Relaxed crystal structures

La2Cu2O5 (P2/c), relaxed in r2SCAN:
{"group": "P2/c", "cell": {"a": 5.599, "b": 5.764, "c": 7.327, "beta": 83.95}, "sites": [["La", "2f", 0.5, -0.0289, 0.25], ["La", "2e", 0, 0.4832, 0.25], ["Cu", "2a", 0, 0, 0], ["Cu", "2b", 0.5, 0.5, 0], ["O", "2e", 0, 0.072, 0.25], ["O", "4g", 0.2427, 0.3184, 0.9438], ["O", "4g", 0.2954, 0.7789, 0.0093]]}

BaCu2O3 (Fddd), relaxed in r2SCAN:
{"group": "Fddd", "origin": 2, "cell": {"a": 8.049, "b": 8.159, "c": 10.496}, "sites": [["Ba", "8a", 0.125, 0.125, 0.125], ["Cu", "16d", 0.5, 0.5, 0.5], ["O", "8b", 0.125, 0.125, 0.625], ["O", "16g", 0.125, 0.125, 0.3773]]}

CuO (C2/c), relaxed in r2SCAN:
{"group": "C2/c", "cell": {"a": 5.116, "b": 2.953, "c": 15.455, "beta": 87.86}, "sites": [["Cu", "4a", 0, 0, 0], ["Cu", "8f", 0.2699, 0.8162, 0.1663], ["O", "4e", 0, 0.6006, 0.25], ["O", "8f", 0.0463, 0.5117, 0.0829]]}

BaCuO2 (Pnma), relaxed in r2SCAN:
{"group": "Pbnm", "cell": {"a": 5.459, "b": 9.886, "c": 4.778}, "sites": [["Ba", "4c", 0.008, 0.324, 0.25], ["Cu", "4a", 0, 0, 0], ["O", "4c", 0.2566, 0.0655, 0.25], ["O", "4c", 0.9861, 0.8438, 0.25]]}

BaCuO2 (Pnma), relaxed in PBEsol:
{"group": "Pbnm", "cell": {"a": 5.416, "b": 9.764, "c": 4.751}, "sites": [["Ba", "4c", 0.0078, 0.3239, 0.25], ["Cu", "4a", 0, 0, 0], ["O", "4c", 0.2595, 0.0661, 0.25], ["O", "4c", 0.987, 0.8416, 0.25]]}

CuO (P42/mmc), relaxed in PBEsol:
{"group": "P4_2/mmc", "cell": {"a": 2.895, "c": 5.091}, "sites": [["Cu", "2c", 0, 0.5, 0], ["O", "2e", 0, 0, 0.25]]}

CuO (Cccm), relaxed in PBEsol:
{"group": "Cccm", "cell": {"a": 2.95, "b": 5.101, "c": 15.425}, "sites": [["Cu", "4d", 0, 0.5, 0], ["Cu", "8k", 0.25, 0.25, 0.1667], ["O", "4a", 0, 0, 0.25], ["O", "8i", 0, 0, 0.0832]]}
